Relaxed structures: R-3m Ti5Al2C3(0001) on P42/mnm RuO2(101)

6 cells of Ti5Al2C3(0001) on 2 of RuO2(101), with [10-10] along [10-1]; the film is strained by +2.7% and −2.7% in the plane and +0.2% along its normal. The learned potential PET-MAD placed the film on the substrate, for up to three pairs of terminations. DFT then relaxed up to 6 Å on each side of the interface, with the rest of the substrate held and the rest of the film rigid, and the same atoms of each slab alone.

The interface (12 Al, 18 C, 40 O, 20 Ru and 30 Ti atoms), relaxed in r2SCAN+rVV10:
120
Lattice="0 5.4444 0 -8.9371 0 0 0 0 40.32" pbc="T T F"
O -7.642 0.45 6.691
O -3.173 0.45 6.691
O -7.996 3.17 6.695
O -3.527 3.17 6.695
Ru -8.822 1.675 7.428
Ru -4.353 1.675 7.428
Ru -6.814 4.398 7.427
Ru -2.346 4.398 7.427
O -5.369 0.045 8.175
O -0.9 0.045 8.175
O -5.801 2.767 8.178
O -1.333 2.767 8.178
O -8.072 1.488 9.186
O -3.604 1.488 9.186
O -7.565 4.212 9.184
O -3.097 4.212 9.184
Ru -6.683 2.61 9.942
Ru -2.215 2.61 9.942
Ru -4.488 5.331 9.941
Ru -0.019 5.331 9.941
O -5.842 1.01 10.733
O -1.373 1.01 10.733
O -5.329 3.731 10.732
O -0.86 3.731 10.732
O -7.572 2.433 11.718
O -3.104 2.433 11.718
O -8.068 5.155 11.718
O -3.599 5.155 11.718
Ru -6.703 0.831 12.497
Ru -2.234 0.831 12.497
Ru -4.469 3.554 12.497
Ru 0 3.554 12.497
O -5.333 1.947 13.259
O -0.861 1.944 13.278
O -5.841 4.667 13.278
O -1.369 4.67 13.259
O -7.558 0.682 14.276
O -3.105 0.663 14.261
O -8.083 3.404 14.276
O -3.598 3.385 14.261
Ru -4.49 1.783 15.047
Ru -2.213 4.506 15.047
Ru -8.933 1.787 15.069
Ru -6.707 4.51 15.069
O -5.337 0.18 15.807
O -0.861 0.176 15.765
O -5.842 2.899 15.765
O -1.366 2.902 15.807
O -3.669 1.624 16.802
O -3.033 4.347 16.802
O -8.141 1.733 16.903
O -7.499 4.455 16.903
Ru -2.339 2.7 17.599
Ru -4.363 5.422 17.6
Ru -8.857 0.134 17.684
Ru -6.782 2.856 17.684
O -1.676 0.894 18.344
O -5.026 3.616 18.345
O -5.777 1.106 18.61
O -0.925 3.829 18.609
Ti -4.239 1.985 19.727
Ti -2.464 4.708 19.727
Ti -1.102 1.975 19.816
Ti -5.6 4.696 19.817
Ti -7.088 1.801 19.91
Ti -8.551 4.523 19.909
C -4.08 0.141 20.877
C -2.622 2.864 20.877
C -7.082 0.061 21.029
C -1.103 0.09 20.974
C -8.558 2.784 21.029
C -5.599 2.812 20.974
Ti -8.584 0.983 22.245
Ti -5.562 0.994 22.238
Ti -2.619 1.02 22.178
Ti -7.055 3.705 22.245
Ti -4.083 3.742 22.178
Ti -1.14 3.716 22.238
C -7.071 1.897 23.546
C -4.089 1.91 23.517
C -1.127 1.906 23.529
C -8.568 4.619 23.546
C -5.575 4.628 23.529
C -2.613 4.632 23.517
Ti -7.075 0.099 24.608
Ti -4.096 0.099 24.608
Ti -1.117 0.099 24.608
Ti -8.564 2.822 24.608
Ti -5.585 2.822 24.608
Ti -2.606 2.822 24.608
Al -8.564 1.017 26.896
Al -5.585 1.017 26.896
Al -2.606 1.017 26.896
Al -7.075 3.739 26.896
Al -4.096 3.739 26.896
Al -1.117 3.739 26.896
Ti -7.074 0.097 29.148
Ti -4.095 0.097 29.148
Ti -1.115 0.097 29.148
Ti -8.563 2.819 29.148
Ti -5.584 2.819 29.148
Ti -2.605 2.819 29.148
C -7.074 1.907 30.292
C -4.095 1.907 30.292
C -1.116 1.907 30.292
C -8.563 4.629 30.292
C -5.584 4.629 30.292
C -2.605 4.629 30.292
Ti -8.563 0.996 31.451
Ti -5.584 0.996 31.451
Ti -2.605 0.996 31.451
Ti -7.073 3.718 31.451
Ti -4.094 3.718 31.451
Ti -1.115 3.718 31.451
Al -7.07 0.06 33.683
Al -4.09 0.06 33.683
Al -1.111 0.06 33.683
Al -8.559 2.782 33.683
Al -5.58 2.782 33.683
Al -2.601 2.782 33.683

The slab of P42/mnm RuO2(101) alone (40 O and 20 Ru atoms), relaxed in r2SCAN+rVV10:
60
Lattice="0 5.4444 0 -8.9371 0 0 0 0 25.6" pbc="T T F"
O -7.642 0.45 6.992
O -3.173 0.45 6.992
O -7.996 3.17 6.995
O -3.527 3.17 6.995
Ru -8.822 1.675 7.729
Ru -4.353 1.675 7.729
Ru -6.814 4.398 7.728
Ru -2.346 4.398 7.728
O -5.369 0.045 8.476
O -0.9 0.045 8.476
O -5.801 2.767 8.479
O -1.333 2.767 8.479
O -8.072 1.488 9.487
O -3.604 1.488 9.487
O -7.565 4.212 9.485
O -3.097 4.212 9.485
Ru -6.683 2.61 10.243
Ru -2.215 2.61 10.243
Ru -4.488 5.331 10.242
Ru -0.019 5.331 10.242
O -5.842 1.01 11.034
O -1.373 1.01 11.034
O -5.329 3.731 11.033
O -0.86 3.731 11.033
O -7.572 2.433 12.019
O -3.104 2.433 12.019
O -8.068 5.155 12.019
O -3.599 5.155 12.019
Ru -6.703 0.831 12.798
Ru -2.234 0.831 12.798
Ru -4.469 3.554 12.798
Ru 0 3.554 12.798
O -5.335 1.947 13.579
O -0.866 1.947 13.579
O -5.837 4.669 13.578
O -1.368 4.669 13.578
O -7.566 0.661 14.566
O -3.098 0.661 14.566
O -8.074 3.383 14.566
O -3.605 3.384 14.566
Ru -8.921 1.775 15.357
Ru -4.452 1.775 15.357
Ru -6.719 4.497 15.357
Ru -2.25 4.497 15.357
O -5.341 0.181 16.111
O -0.873 0.181 16.111
O -5.83 2.903 16.111
O -1.362 2.903 16.111
O -8.038 1.591 17.119
O -3.569 1.591 17.119
O -7.602 4.313 17.119
O -3.133 4.313 17.119
Ru -6.582 2.67 17.863
Ru -2.113 2.671 17.863
Ru -4.589 5.393 17.863
Ru -0.121 5.393 17.863
O -5.759 1.178 18.599
O -1.29 1.178 18.599
O -5.412 3.901 18.599
O -0.944 3.901 18.599

The strained slab of R-3m Ti5Al2C3(0001) alone (12 Al, 18 C and 30 Ti atoms), relaxed in r2SCAN+rVV10:
60
Lattice="0 5.4444 0 -8.9371 0 0 0 0 26.88" pbc="T T F"
Ti -7.073 1.902 6.55
Ti -4.094 1.902 6.55
Ti -1.114 1.902 6.55
Ti -8.562 4.624 6.55
Ti -5.583 4.624 6.55
Ti -2.604 4.624 6.55
C -7.072 0.099 7.58
C -4.093 0.099 7.58
C -1.114 0.099 7.58
C -8.562 2.821 7.58
C -5.583 2.821 7.58
C -2.604 2.821 7.58
Ti -8.562 1.004 8.906
Ti -5.583 1.004 8.906
Ti -2.604 1.004 8.906
Ti -7.073 3.726 8.906
Ti -4.094 3.726 8.906
Ti -1.115 3.726 8.906
C -7.073 1.909 10.187
C -4.094 1.909 10.187
C -1.114 1.909 10.187
C -8.562 4.631 10.187
C -5.583 4.631 10.187
C -2.604 4.631 10.187
Ti -7.073 0.106 11.262
Ti -4.094 0.106 11.262
Ti -1.114 0.106 11.262
Ti -8.562 2.828 11.262
Ti -5.583 2.828 11.262
Ti -2.604 2.828 11.262
Al -8.562 1.023 13.551
Al -5.583 1.023 13.551
Al -2.604 1.023 13.551
Al -7.072 3.745 13.551
Al -4.093 3.745 13.551
Al -1.114 3.745 13.551
Ti -7.071 0.103 15.802
Ti -4.092 0.103 15.802
Ti -1.113 0.103 15.802
Ti -8.561 2.826 15.802
Ti -5.582 2.826 15.802
Ti -2.603 2.826 15.802
C -7.071 1.914 16.946
C -4.092 1.914 16.946
C -1.113 1.914 16.946
C -8.561 4.636 16.946
C -5.582 4.636 16.946
C -2.603 4.636 16.946
Ti -8.561 1.002 18.105
Ti -5.582 1.002 18.105
Ti -2.602 1.002 18.105
Ti -7.071 3.724 18.105
Ti -4.092 3.724 18.105
Ti -1.113 3.724 18.105
Al -7.067 0.067 20.337
Al -4.088 0.067 20.337
Al -1.109 0.067 20.337
Al -8.557 2.789 20.337
Al -5.578 2.789 20.337
Al -2.599 2.789 20.337
